Relaxed structures from a DFT study of an adlayer of Me-amd on Al/Ni-terminated NiAl(110)

They can include metastable forms and reference structures, such as a clean host or a free molecule. Learned potentials proposed many of the starting structures, and made any amorphous part.

A slab (Al56C4H9N2Ni56), relaxed in rev-vdW-DF2 with the first 56 atoms held:
127
Lattice="14.112 0 0 -4.704 11.6418 0 0 0 25" pbc="T T F"
Ni 0 0 6
Ni 7.056 0 6
Al 4.704 0.832 6
Al 11.76 0.832 6
Ni 2.352 1.663 6
Ni 9.408 1.663 6
Al 0 2.495 6
Al 7.056 2.495 6
Ni 4.704 3.326 6
Ni 11.76 3.326 6
Al 2.352 4.158 6
Al 9.408 4.158 6
Ni 0 4.989 6
Ni 7.056 4.989 6
Al -2.352 5.821 6
Al 4.704 5.821 6
Ni 2.352 6.652 6
Ni 9.408 6.652 6
Al 0 7.484 6
Al 7.056 7.484 6
Ni -2.352 8.316 6
Ni 4.704 8.316 6
Al 2.352 9.147 6
Al 9.408 9.147 6
Ni 0 9.979 6
Ni 7.056 9.979 6
Al -2.352 10.81 6
Al 4.704 10.81 6
Ni 3.528 0 8.037
Ni 10.584 0 8.037
Al 1.176 0.832 8.037
Al 8.232 0.832 8.037
Ni 5.88 1.663 8.037
Ni 12.936 1.663 8.037
Al 3.528 2.495 8.037
Al 10.584 2.495 8.037
Ni 1.176 3.326 8.037
Ni 8.232 3.326 8.037
Al -1.176 4.158 8.037
Al 5.88 4.158 8.037
Ni 3.528 4.989 8.037
Ni 10.584 4.989 8.037
Al 1.176 5.821 8.037
Al 8.232 5.821 8.037
Ni -1.176 6.652 8.037
Ni 5.88 6.652 8.037
Al 3.528 7.484 8.037
Al 10.584 7.484 8.037
Ni 1.176 8.316 8.037
Ni 8.232 8.316 8.037
Al -1.176 9.147 8.037
Al 5.88 9.147 8.037
Ni -3.528 9.979 8.037
Ni 3.528 9.979 8.037
Al 1.176 10.81 8.037
Al 8.232 10.81 8.037
Ni 9.412 1.646 10.048
Ni 2.366 1.657 10.038
Al 0.033 2.515 10.024
Ni 4.705 3.31 10.043
Ni 11.775 3.329 10.026
Ni 0.003 5.002 10.037
Ni 7.05 4.967 10.023
Al 4.684 5.799 10.038
Ni 2.342 6.646 10.028
Ni 9.42 6.647 10.028
Ni -2.348 8.324 10.046
Ni -0.003 9.979 10.047
Ni 2.359 11.63 10.037
Ni 14.099 0.007 10.071
Al 4.711 0.824 10.071
Al 11.756 0.816 10.1
Al 7.061 2.479 10.072
Al 2.355 4.154 10.064
Al 9.408 4.154 10.066
Al -2.348 5.826 10.071
Al -0.002 7.488 10.067
Al 7.058 7.468 10.072
Ni 4.71 8.311 10.07
Al 2.342 9.137 10.056
Al 9.423 9.152 10.051
Al -2.353 10.813 10.074
Al 4.725 10.811 10.127
Ni 7.059 9.969 10.165
Ni 13.025 1.765 11.915
Ni 5.835 6.565 11.937
Ni 8.29 8.303 11.943
Ni 5.883 1.647 12
Ni 1.184 3.333 11.989
Ni 8.229 3.313 11.991
Ni 3.526 4.966 11.989
Ni 10.586 5.007 11.99
Ni -1.167 6.671 11.998
Ni 1.162 8.311 11.995
Ni 3.474 9.937 11.979
Ni -3.533 9.976 12.005
Ni -1.166 11.64 11.997
Ni 10.61 0.035 12.113
Al 10.579 2.539 12.114
Al 1.204 0.832 12.184
Al 8.233 0.809 12.199
Al 3.53 2.485 12.202
Al 5.882 4.123 12.194
Al -1.17 4.202 12.182
Al 1.178 5.819 12.198
Al 8.223 5.813 12.165
Al 3.49 7.451 12.156
Al 10.594 7.484 12.204
Al -1.179 9.153 12.205
Al 1.172 10.804 12.207
Al 5.849 9.064 12.255
Al 8.259 10.791 12.288
N 7.098 11.244 13.949
H 12.735 1.5 13.979
N 6.116 9.158 14.191
H 5.56 7.15 14.349
C 12.256 0.799 14.686
C 6.619 10.239 14.75
C 5.753 8.004 15.017
H 11.413 1.335 15.152
H 13.013 0.555 15.448
H 4.834 8.193 15.595
H 6.568 7.713 15.696
C 6.69 10.383 16.244
H 7.739 10.359 16.584
H 6.271 11.348 16.559
H 6.144 9.588 16.757

A slab (Al56C4H9N2Ni56), relaxed in rev-vdW-DF2 with the first 56 atoms held:
127
Lattice="14.112 0 0 -4.704 11.6418 0 0 0 25" pbc="T T F"
Ni 0 0 6
Ni 7.056 0 6
Al 4.704 0.832 6
Al 11.76 0.832 6
Ni 2.352 1.663 6
Ni 9.408 1.663 6
Al 0 2.495 6
Al 7.056 2.495 6
Ni 4.704 3.326 6
Ni 11.76 3.326 6
Al 2.352 4.158 6
Al 9.408 4.158 6
Ni 0 4.989 6
Ni 7.056 4.989 6
Al -2.352 5.821 6
Al 4.704 5.821 6
Ni 2.352 6.652 6
Ni 9.408 6.652 6
Al 0 7.484 6
Al 7.056 7.484 6
Ni -2.352 8.316 6
Ni 4.704 8.316 6
Al 2.352 9.147 6
Al 9.408 9.147 6
Ni 0 9.979 6
Ni 7.056 9.979 6
Al -2.352 10.81 6
Al 4.704 10.81 6
Ni 3.528 0 8.037
Ni 10.584 0 8.037
Al 1.176 0.832 8.037
Al 8.232 0.832 8.037
Ni 5.88 1.663 8.037
Ni 12.936 1.663 8.037
Al 3.528 2.495 8.037
Al 10.584 2.495 8.037
Ni 1.176 3.326 8.037
Ni 8.232 3.326 8.037
Al -1.176 4.158 8.037
Al 5.88 4.158 8.037
Ni 3.528 4.989 8.037
Ni 10.584 4.989 8.037
Al 1.176 5.821 8.037
Al 8.232 5.821 8.037
Ni -1.176 6.652 8.037
Ni 5.88 6.652 8.037
Al 3.528 7.484 8.037
Al 10.584 7.484 8.037
Ni 1.176 8.316 8.037
Ni 8.232 8.316 8.037
Al -1.176 9.147 8.037
Al 5.88 9.147 8.037
Ni -3.528 9.979 8.037
Ni 3.528 9.979 8.037
Al 1.176 10.81 8.037
Al 8.232 10.81 8.037
Ni -0.008 0.017 10.019
Ni 7.059 0.006 10.035
Ni 2.357 1.663 10.04
Ni 9.408 1.669 10.046
Ni 4.704 3.321 10.046
Ni 11.755 3.326 10.039
Ni 0.008 4.973 10.019
Ni 7.052 4.983 10.035
Ni 2.364 6.653 10.026
Al 7.043 7.473 10.044
Ni 4.704 8.316 10.043
Al 2.364 9.159 10.043
Ni 7.044 9.979 10.025
Al 4.707 0.829 10.068
Al 11.756 0.832 10.071
Al 0 2.495 10.076
Al 7.056 2.495 10.07
Al 2.356 4.157 10.071
Al 9.404 4.161 10.068
Al 4.704 5.815 10.071
Al 11.756 5.816 10.057
Ni 9.421 6.67 10.076
Al 0 7.479 10.073
Al 9.408 9.152 10.074
Ni -0.014 9.961 10.075
Al -2.349 10.815 10.057
Al 4.704 10.816 10.071
Ni -2.351 8.316 10.195
Ni -1.177 6.598 11.948
Ni 1.229 8.334 11.941
Ni 8.176 8.298 11.942
Ni 10.58 0.005 11.996
Ni 5.88 1.672 11.995
Ni 12.93 1.661 11.993
Ni 1.182 3.328 11.993
Ni 8.232 3.318 11.995
Ni 3.532 4.985 11.996
Ni 10.588 4.997 11.985
Ni 5.88 6.654 11.988
Ni -3.524 10.034 11.95
Ni 3.526 9.978 11.988
Ni -1.181 11.634 11.986
Al 1.173 0.841 12.199
Al 8.229 0.829 12.198
Al 3.528 2.488 12.194
Al 10.584 2.502 12.194
Al -1.173 4.149 12.198
Al 5.883 4.161 12.198
Al 1.182 5.824 12.169
Al 8.224 5.802 12.161
Al 3.537 7.477 12.193
Al 5.87 9.155 12.192
Al 1.183 10.831 12.159
Al 8.227 10.807 12.168
Al 10.573 7.497 12.394
Al -1.167 9.136 12.402
H 8.562 7.849 14.334
N 10.653 7.956 14.298
N -1.238 8.643 14.3
H 0.826 9.004 14.371
C -2.342 8.273 14.963
C 9.4 7.832 15.05
C 0.001 8.788 15.067
H 9.338 6.882 15.607
H 0.27 7.861 15.599
H 9.247 8.676 15.74
H -0.056 9.616 15.793
C -2.295 8.211 16.468
H -1.473 7.554 16.787
H 10.892 7.83 16.903
H -2.089 9.207 16.891

A slab (Al56C4H9N2Ni56), relaxed in rev-vdW-DF2 with the first 56 atoms held:
127
Lattice="14.112 0 0 -4.704 11.6418 0 0 0 25" pbc="T T F"
Ni 0 0 6
Ni 7.056 0 6
Al 4.704 0.832 6
Al 11.76 0.832 6
Ni 2.352 1.663 6
Ni 9.408 1.663 6
Al 0 2.495 6
Al 7.056 2.495 6
Ni 4.704 3.326 6
Ni 11.76 3.326 6
Al 2.352 4.158 6
Al 9.408 4.158 6
Ni 0 4.989 6
Ni 7.056 4.989 6
Al -2.352 5.821 6
Al 4.704 5.821 6
Ni 2.352 6.652 6
Ni 9.408 6.652 6
Al 0 7.484 6
Al 7.056 7.484 6
Ni -2.352 8.316 6
Ni 4.704 8.316 6
Al 2.352 9.147 6
Al 9.408 9.147 6
Ni 0 9.979 6
Ni 7.056 9.979 6
Al -2.352 10.81 6
Al 4.704 10.81 6
Ni 3.528 0 8.037
Ni 10.584 0 8.037
Al 1.176 0.832 8.037
Al 8.232 0.832 8.037
Ni 5.88 1.663 8.037
Ni 12.936 1.663 8.037
Al 3.528 2.495 8.037
Al 10.584 2.495 8.037
Ni 1.176 3.326 8.037
Ni 8.232 3.326 8.037
Al -1.176 4.158 8.037
Al 5.88 4.158 8.037
Ni 3.528 4.989 8.037
Ni 10.584 4.989 8.037
Al 1.176 5.821 8.037
Al 8.232 5.821 8.037
Ni -1.176 6.652 8.037
Ni 5.88 6.652 8.037
Al 3.528 7.484 8.037
Al 10.584 7.484 8.037
Ni 1.176 8.316 8.037
Ni 8.232 8.316 8.037
Al -1.176 9.147 8.037
Al 5.88 9.147 8.037
Ni -3.528 9.979 8.037
Ni 3.528 9.979 8.037
Al 1.176 10.81 8.037
Al 8.232 10.81 8.037
Ni 2.361 1.664 10.034
Ni 9.397 1.671 10.019
Al 0.016 2.505 10.045
Ni 4.704 3.32 10.044
Ni 11.766 3.334 10.026
Ni 0.001 4.995 10.044
Ni 7.05 4.98 10.027
Al 4.688 5.811 10.044
Ni 9.419 6.642 10.018
Ni 2.344 6.652 10.033
Ni -2.347 8.318 10.037
Ni 0 9.979 10.049
Ni 2.348 11.638 10.039
Al 4.706 0.829 10.072
Al 11.757 0.832 10.073
Al 7.053 2.491 10.075
Al 2.352 4.158 10.067
Al 9.408 4.157 10.07
Al -2.349 5.824 10.075
Al -0.001 7.486 10.071
Al 7.058 7.481 10.07
Ni 4.724 8.321 10.077
Al 2.351 9.143 10.069
Al 9.415 9.15 10.058
Al -2.35 10.814 10.067
Al 4.698 10.807 10.057
Ni 9.389 11.637 10.078
Ni 7.055 9.976 10.192
Ni 10.533 0.013 11.948
Ni 12.972 1.707 11.944
Ni 5.845 6.61 11.942
Ni 8.281 8.295 11.944
Ni 5.876 1.658 11.999
Ni 1.177 3.332 11.988
Ni 8.234 3.325 11.991
Ni 3.528 4.984 11.989
Ni 10.583 4.989 11.991
Ni -1.172 6.657 11.999
Ni 1.167 8.318 11.996
Ni -3.532 9.981 11.982
Ni 3.536 9.977 11.985
Ni -1.166 11.64 11.996
Al 1.2 0.836 12.158
Al 8.224 0.833 12.2
Al 3.526 2.493 12.198
Al 10.59 2.495 12.169
Al 5.882 4.146 12.191
Al -1.177 4.17 12.191
Al 1.179 5.822 12.199
Al 8.227 5.817 12.168
Al 3.505 7.482 12.156
Al 10.593 7.481 12.197
Al -1.182 9.149 12.2
Al 1.184 10.807 12.2
Al 5.888 9.137 12.409
Al 8.224 10.823 12.393
N 6.373 9.038 14.309
N 7.807 10.87 14.306
H 13.326 1.156 14.364
H 5.255 7.265 14.39
C 7.13 9.925 14.968
C 13.087 0.342 15.067
C 5.796 7.932 15.077
H 14.023 0.059 15.578
H 6.57 7.317 15.566
H 12.376 0.752 15.8
H 5.081 8.286 15.839
C 7.216 9.828 16.47
H 7.496 8.806 16.762
H 6.238 10.036 16.931
H 7.954 10.514 16.892

A slab (Al56C4H9N2Ni56), relaxed in rev-vdW-DF2 with the first 56 atoms held:
127
Lattice="14.112 0 0 -4.704 11.6418 0 0 0 25" pbc="T T F"
Ni 0 0 6
Ni 7.056 0 6
Al 4.704 0.832 6
Al 11.76 0.832 6
Ni 2.352 1.663 6
Ni 9.408 1.663 6
Al 0 2.495 6
Al 7.056 2.495 6
Ni 4.704 3.326 6
Ni 11.76 3.326 6
Al 2.352 4.158 6
Al 9.408 4.158 6
Ni 0 4.989 6
Ni 7.056 4.989 6
Al -2.352 5.821 6
Al 4.704 5.821 6
Ni 2.352 6.652 6
Ni 9.408 6.652 6
Al 0 7.484 6
Al 7.056 7.484 6
Ni -2.352 8.316 6
Ni 4.704 8.316 6
Al 2.352 9.147 6
Al 9.408 9.147 6
Ni 0 9.979 6
Ni 7.056 9.979 6
Al -2.352 10.81 6
Al 4.704 10.81 6
Ni 3.528 0 8.037
Ni 10.584 0 8.037
Al 1.176 0.832 8.037
Al 8.232 0.832 8.037
Ni 5.88 1.663 8.037
Ni 12.936 1.663 8.037
Al 3.528 2.495 8.037
Al 10.584 2.495 8.037
Ni 1.176 3.326 8.037
Ni 8.232 3.326 8.037
Al -1.176 4.158 8.037
Al 5.88 4.158 8.037
Ni 3.528 4.989 8.037
Ni 10.584 4.989 8.037
Al 1.176 5.821 8.037
Al 8.232 5.821 8.037
Ni -1.176 6.652 8.037
Ni 5.88 6.652 8.037
Al 3.528 7.484 8.037
Al 10.584 7.484 8.037
Ni 1.176 8.316 8.037
Ni 8.232 8.316 8.037
Al -1.176 9.147 8.037
Al 5.88 9.147 8.037
Ni -3.528 9.979 8.037
Ni 3.528 9.979 8.037
Al 1.176 10.81 8.037
Al 8.232 10.81 8.037
Ni 2.368 1.668 10.038
Ni 4.711 3.307 10.045
Ni 0.031 5.015 10.006
Ni 7.051 4.961 10.043
Al -2.335 5.844 10.046
Ni 2.353 6.646 10.037
Ni 9.418 6.655 10.031
Ni -2.346 8.34 10.041
Ni 4.669 8.276 9.996
Ni -0.005 9.985 10.043
Ni 2.346 11.627 10.033
Ni 14.091 0.029 10.095
Al 4.707 0.826 10.069
Ni 9.453 1.651 10.118
Al 0.017 2.511 10.068
Al 7.065 2.472 10.062
Ni 11.75 3.316 10.08
Al 2.369 4.158 10.059
Al 9.404 4.165 10.066
Al 4.698 5.797 10.061
Al 0.007 7.498 10.063
Al 7.05 7.457 10.052
Al 2.336 9.137 10.059
Al 9.414 9.157 10.065
Ni 7.055 9.99 10.121
Al -2.356 10.827 10.067
Al 4.692 10.793 10.081
Al 11.754 0.818 10.162
Ni 8.235 8.291 11.949
Ni 3.536 0.002 11.997
Ni 5.877 1.645 11.997
Ni 13.039 1.732 12.042
Ni 8.217 3.31 11.984
Ni 1.227 3.372 11.991
Ni 3.532 4.971 12
Ni 10.618 5.048 11.958
Ni 5.868 6.57 11.985
Ni -1.16 6.707 11.988
Ni 1.173 8.315 12.002
Ni 3.471 9.908 11.995
Ni -3.511 9.989 11.997
Al -1.114 4.257 12.069
Al 5.814 8.984 12.056
Al 8.204 0.797 12.156
Al 1.215 0.859 12.201
Al 3.541 2.488 12.212
Al 10.559 2.605 12.211
Al 5.881 4.12 12.209
Al 1.189 5.838 12.205
Al 8.244 5.805 12.181
Al 3.515 7.444 12.207
Al 10.585 7.508 12.195
Al -1.171 9.168 12.208
Al 1.17 10.803 12.213
Ni 5.775 11.421 12.166
Al 8.303 10.809 12.262
N 11.684 1.859 13.598
N 7.074 11.1 13.788
C 11.05 0.616 13.966
H 12.633 3.541 14.465
H 7.506 9.159 14.474
C 12.189 2.586 14.785
H 5.837 9.674 14.845
C 6.883 10.015 14.771
H 9.445 1.602 15.005
C 10.044 0.684 15.095
H 4.654 11.47 15.07
H 12.977 2.002 15.29
H 11.385 2.822 15.501
H 7.214 10.37 15.76
H 10.544 0.695 16.08

A slab (Al56C4H9N2Ni56), relaxed in rev-vdW-DF2 with the first 56 atoms held:
127
Lattice="14.112 0 0 -4.704 11.6418 0 0 0 25" pbc="T T F"
Ni 0 0 6
Ni 7.056 0 6
Al 4.704 0.832 6
Al 11.76 0.832 6
Ni 2.352 1.663 6
Ni 9.408 1.663 6
Al 0 2.495 6
Al 7.056 2.495 6
Ni 4.704 3.326 6
Ni 11.76 3.326 6
Al 2.352 4.158 6
Al 9.408 4.158 6
Ni 0 4.989 6
Ni 7.056 4.989 6
Al -2.352 5.821 6
Al 4.704 5.821 6
Ni 2.352 6.652 6
Ni 9.408 6.652 6
Al 0 7.484 6
Al 7.056 7.484 6
Ni -2.352 8.316 6
Ni 4.704 8.316 6
Al 2.352 9.147 6
Al 9.408 9.147 6
Ni 0 9.979 6
Ni 7.056 9.979 6
Al -2.352 10.81 6
Al 4.704 10.81 6
Ni 3.528 0 8.037
Ni 10.584 0 8.037
Al 1.176 0.832 8.037
Al 8.232 0.832 8.037
Ni 5.88 1.663 8.037
Ni 12.936 1.663 8.037
Al 3.528 2.495 8.037
Al 10.584 2.495 8.037
Ni 1.176 3.326 8.037
Ni 8.232 3.326 8.037
Al -1.176 4.158 8.037
Al 5.88 4.158 8.037
Ni 3.528 4.989 8.037
Ni 10.584 4.989 8.037
Al 1.176 5.821 8.037
Al 8.232 5.821 8.037
Ni -1.176 6.652 8.037
Ni 5.88 6.652 8.037
Al 3.528 7.484 8.037
Al 10.584 7.484 8.037
Ni 1.176 8.316 8.037
Ni 8.232 8.316 8.037
Al -1.176 9.147 8.037
Al 5.88 9.147 8.037
Ni -3.528 9.979 8.037
Ni 3.528 9.979 8.037
Al 1.176 10.81 8.037
Al 8.232 10.81 8.037
Ni 0 0.012 10.028
Ni 2.353 1.663 10.044
Al 0.013 2.511 10.043
Ni 4.699 3.322 10.045
Ni 0.011 5.002 10.025
Ni 7.047 4.985 10.033
Al -2.339 5.836 10.047
Ni 2.352 6.65 10.041
Ni 9.407 6.673 10.028
Ni -2.35 8.328 10.044
Ni 4.684 8.312 10.02
Al 2.333 9.137 10.048
Ni -0.007 9.984 10.044
Ni 2.343 11.63 10.025
Al 4.7 0.831 10.07
Al 11.738 0.827 10.144
Ni 9.427 1.673 10.127
Al 7.046 2.486 10.054
Ni 11.744 3.317 10.1
Al 2.356 4.159 10.068
Al 9.403 4.168 10.076
Al 4.699 5.816 10.069
Al 0.001 7.491 10.067
Al 7.053 7.482 10.064
Al 9.405 9.159 10.069
Ni 7.044 10.002 10.068
Al -2.355 10.816 10.072
Al 4.71 10.828 10.108
Ni 10.611 5.048 11.95
Ni 3.529 0.002 11.998
Ni 5.86 1.666 11.996
Ni 13.035 1.717 11.961
Ni 1.189 3.334 11.991
Ni 8.196 3.314 11.965
Ni 3.522 4.98 11.999
Ni 5.874 6.623 11.99
Ni -1.174 6.679 11.988
Ni 1.172 8.314 11.996
Ni 8.225 8.331 11.99
Ni 3.467 9.92 11.958
Ni -3.52 9.988 11.998
Al -1.138 4.201 12.149
Al 5.865 9.086 12.092
Al 1.196 0.834 12.212
Al 8.166 0.812 12.151
Al 3.524 2.495 12.205
Al 5.876 4.151 12.2
Al 1.176 5.826 12.197
Al 8.236 5.821 12.176
Al 3.523 7.461 12.196
Al 10.577 7.507 12.19
Al -1.174 9.157 12.203
Al 1.164 10.81 12.208
Al 8.258 10.83 12.16
Ni 5.831 11.615 12.21
Al 10.588 2.537 12.325
N 10.392 0.118 14.176
N 10.712 2.41 14.238
H 4.748 9.894 14.343
H 10.721 4.497 14.355
C 10.618 1.23 14.872
C 5.416 10.537 14.935
C 10.849 3.634 15.027
H 6.34 9.967 15.145
H 11.846 3.727 15.493
H 10.075 3.711 15.808
H 4.895 10.734 15.884
C 10.778 1.181 16.373
H 11.253 0.246 16.69
H 11.397 2.011 16.726
H 9.802 1.254 16.88

A slab (Al56C8H18N4Ni56), relaxed in rev-vdW-DF2 with the first 56 atoms held:
142
Lattice="14.112 0 0 -4.704 11.6418 0 0 0 25" pbc="T T F"
Ni 0 0 6
Ni 7.056 0 6
Al 4.704 0.832 6
Al 11.76 0.832 6
Ni 2.352 1.663 6
Ni 9.408 1.663 6
Al 0 2.495 6
Al 7.056 2.495 6
Ni 4.704 3.326 6
Ni 11.76 3.326 6
Al 2.352 4.158 6
Al 9.408 4.158 6
Ni 0 4.989 6
Ni 7.056 4.989 6
Al -2.352 5.821 6
Al 4.704 5.821 6
Ni 2.352 6.652 6
Ni 9.408 6.652 6
Al 0 7.484 6
Al 7.056 7.484 6
Ni -2.352 8.316 6
Ni 4.704 8.316 6
Al 2.352 9.147 6
Al 9.408 9.147 6
Ni 0 9.979 6
Ni 7.056 9.979 6
Al -2.352 10.81 6
Al 4.704 10.81 6
Ni 3.528 0 8.037
Ni 10.584 0 8.037
Al 1.176 0.832 8.037
Al 8.232 0.832 8.037
Ni 5.88 1.663 8.037
Ni 12.936 1.663 8.037
Al 3.528 2.495 8.037
Al 10.584 2.495 8.037
Ni 1.176 3.326 8.037
Ni 8.232 3.326 8.037
Al -1.176 4.158 8.037
Al 5.88 4.158 8.037
Ni 3.528 4.989 8.037
Ni 10.584 4.989 8.037
Al 1.176 5.821 8.037
Al 8.232 5.821 8.037
Ni -1.176 6.652 8.037
Ni 5.88 6.652 8.037
Al 3.528 7.484 8.037
Al 10.584 7.484 8.037
Ni 1.176 8.316 8.037
Ni 8.232 8.316 8.037
Al -1.176 9.147 8.037
Al 5.88 9.147 8.037
Ni -3.528 9.979 8.037
Ni 3.528 9.979 8.037
Al 1.176 10.81 8.037
Al 8.232 10.81 8.037
Ni 2.338 1.659 10.009
Ni 9.417 1.67 10.034
Al -0.018 2.478 10.046
Al 7.074 2.51 10.047
Ni 4.719 3.328 10.009
Ni 11.752 3.319 10.034
Ni 7.063 5 10.042
Al 11.742 5.804 10.038
Ni 9.4 6.652 10.041
Ni 7.065 9.978 10.041
Al 4.723 10.826 10.037
Ni 9.403 11.63 10.043
Ni 7.044 0.006 10.059
Al 4.702 0.835 10.067
Al 11.762 0.828 10.067
Al 2.355 4.153 10.067
Al 9.407 4.16 10.067
Ni 0.013 4.982 10.059
Al 4.716 5.828 10.056
Ni 2.363 6.644 10.148
Al -0.006 7.474 10.054
Al 7.056 7.49 10.067
Ni -2.338 8.315 10.069
Ni 4.691 8.315 10.068
Al 9.409 9.141 10.068
Al 2.359 9.156 10.056
Ni -0.01 9.985 10.149
Al -2.363 10.802 10.056
Ni 3.481 0.012 11.938
Ni 5.911 1.704 11.938
Ni 1.145 3.282 11.937
Ni 3.577 4.974 11.937
Ni -1.206 6.606 11.928
Ni 1.175 8.313 11.894
Ni 3.562 10.024 11.928
Ni 10.593 0.001 11.989
Ni 12.933 1.651 11.992
Ni 8.236 3.337 11.992
Ni 10.577 4.987 11.989
Ni 5.873 6.657 11.988
Ni 8.233 8.315 11.996
Ni -3.518 9.972 11.989
Al 1.171 0.821 12.196
Al 8.255 0.849 12.15
Al 3.529 2.493 12.152
Al 10.585 2.494 12.199
Al -1.198 4.139 12.151
Al 5.886 4.166 12.196
Al 8.227 5.825 12.201
Al 10.569 7.479 12.158
Al 5.898 9.151 12.157
Al 8.238 10.805 12.201
Al 1.184 5.799 12.358
Al 3.523 7.489 12.389
Al -1.169 9.143 12.395
Al 1.171 10.831 12.356
H 6.348 1.11 14.35
H 0.728 3.86 14.333
N 1.576 5.776 14.292
N 3.034 7.592 14.3
N -0.657 9.022 14.3
N 0.808 10.832 14.294
H -1.777 7.253 14.374
H 4.13 9.374 14.376
C 1.027 4.646 15.046
C 2.306 6.679 14.957
C 0.092 9.917 14.957
C 6.077 0.308 15.055
C -1.293 7.953 15.073
C 3.681 8.652 15.076
H 6.996 0.024 15.6
H 0.127 4.924 15.625
H -0.559 7.363 15.646
H 1.77 4.196 15.723
H 4.484 8.265 15.726
H 2.959 9.218 15.688
H 5.351 0.737 15.764
H -2.067 8.337 15.759
C 2.346 6.642 16.466
C 0.094 9.915 16.468
H 3.23 6.071 16.8
H -0.799 10.443 16.844
H 1.458 6.162 16.89
H 2.435 7.647 16.89
H 0.053 8.894 16.864
H 0.978 10.412 16.88

A slab (Al56C8H18N4Ni56), relaxed in rev-vdW-DF2 with the first 56 atoms held:
142
Lattice="14.112 0 0 -4.704 11.6418 0 0 0 25" pbc="T T F"
Ni 0 0 6
Ni 7.056 0 6
Al 4.704 0.832 6
Al 11.76 0.832 6
Ni 2.352 1.663 6
Ni 9.408 1.663 6
Al 0 2.495 6
Al 7.056 2.495 6
Ni 4.704 3.326 6
Ni 11.76 3.326 6
Al 2.352 4.158 6
Al 9.408 4.158 6
Ni 0 4.989 6
Ni 7.056 4.989 6
Al -2.352 5.821 6
Al 4.704 5.821 6
Ni 2.352 6.652 6
Ni 9.408 6.652 6
Al 0 7.484 6
Al 7.056 7.484 6
Ni -2.352 8.316 6
Ni 4.704 8.316 6
Al 2.352 9.147 6
Al 9.408 9.147 6
Ni 0 9.979 6
Ni 7.056 9.979 6
Al -2.352 10.81 6
Al 4.704 10.81 6
Ni 3.528 0 8.037
Ni 10.584 0 8.037
Al 1.176 0.832 8.037
Al 8.232 0.832 8.037
Ni 5.88 1.663 8.037
Ni 12.936 1.663 8.037
Al 3.528 2.495 8.037
Al 10.584 2.495 8.037
Ni 1.176 3.326 8.037
Ni 8.232 3.326 8.037
Al -1.176 4.158 8.037
Al 5.88 4.158 8.037
Ni 3.528 4.989 8.037
Ni 10.584 4.989 8.037
Al 1.176 5.821 8.037
Al 8.232 5.821 8.037
Ni -1.176 6.652 8.037
Ni 5.88 6.652 8.037
Al 3.528 7.484 8.037
Al 10.584 7.484 8.037
Ni 1.176 8.316 8.037
Ni 8.232 8.316 8.037
Al -1.176 9.147 8.037
Al 5.88 9.147 8.037
Ni -3.528 9.979 8.037
Ni 3.528 9.979 8.037
Al 1.176 10.81 8.037
Al 8.232 10.81 8.037
Ni 2.361 1.67 10.034
Ni 9.393 1.66 10.009
Al 0.018 2.511 10.046
Al 7.038 2.479 10.047
Ni 4.695 3.318 10.034
Ni 11.775 3.329 10.009
Ni 0.006 5 10.042
Al 4.685 5.804 10.037
Ni 2.344 6.653 10.041
Ni 0.008 9.978 10.041
Al -2.333 10.826 10.038
Ni 2.346 11.631 10.043
Ni 14.099 0.007 10.059
Al 4.705 0.828 10.066
Al 11.758 0.836 10.066
Al 2.351 4.16 10.066
Al 9.41 4.154 10.066
Ni 7.069 4.983 10.059
Al -2.34 5.829 10.056
Ni 9.419 6.646 10.149
Al 0 7.49 10.067
Al 7.05 7.475 10.057
Ni -2.365 8.315 10.069
Ni 4.717 8.315 10.069
Al 2.353 9.141 10.068
Al 9.415 9.157 10.054
Ni 7.046 9.987 10.148
Al 4.692 10.802 10.056
Ni 10.536 0.015 11.936
Ni 12.967 1.707 11.937
Ni 8.202 3.284 11.938
Ni 10.631 4.975 11.938
Ni 5.846 6.604 11.928
Ni 8.235 8.319 11.895
Ni -3.496 10.024 11.929
Ni 3.536 0.001 11.989
Ni 5.876 1.651 11.992
Ni 1.18 3.337 11.992
Ni 3.52 4.987 11.989
Ni -1.184 6.658 11.989
Ni 1.176 8.315 11.996
Ni 3.537 9.973 11.989
Al 5.857 4.138 12.149
Al 1.199 0.849 12.151
Al 8.226 0.822 12.196
Al 3.528 2.494 12.199
Al 10.584 2.495 12.152
Al -1.171 4.168 12.196
Al 1.171 5.825 12.201
Al 3.511 7.48 12.159
Al -1.159 9.151 12.158
Al 1.182 10.805 12.201
Al 8.239 5.799 12.356
Al 10.579 7.487 12.394
Al 5.888 9.142 12.388
Al 8.227 10.833 12.359
H 13.427 1.113 14.344
H 7.751 3.884 14.347
N 8.598 5.799 14.294
N 10.07 7.604 14.299
N 6.385 9.034 14.298
N 7.834 10.857 14.292
H 5.386 7.196 14.354
H -2.899 9.357 14.384
C 9.313 6.714 14.956
C 7.097 9.958 14.956
C 13.09 0.339 15.052
C 8.024 4.685 15.054
C 5.752 7.957 15.062
C -3.405 8.669 15.077
H 7.105 4.973 15.596
H 9.971 9.272 15.634
H 13.963 0.044 15.661
H 12.338 0.81 15.705
H 6.465 7.447 15.73
H 4.888 8.311 15.652
H 8.745 4.251 15.763
H -2.651 8.277 15.781
C 9.299 6.742 16.466
C 7.035 10.038 16.463
H 9.219 7.772 16.835
H 6.295 10.804 16.753
H 8.473 6.16 16.885
H 10.244 6.334 16.862
H 6.724 9.094 16.917
H 7.998 10.337 16.894
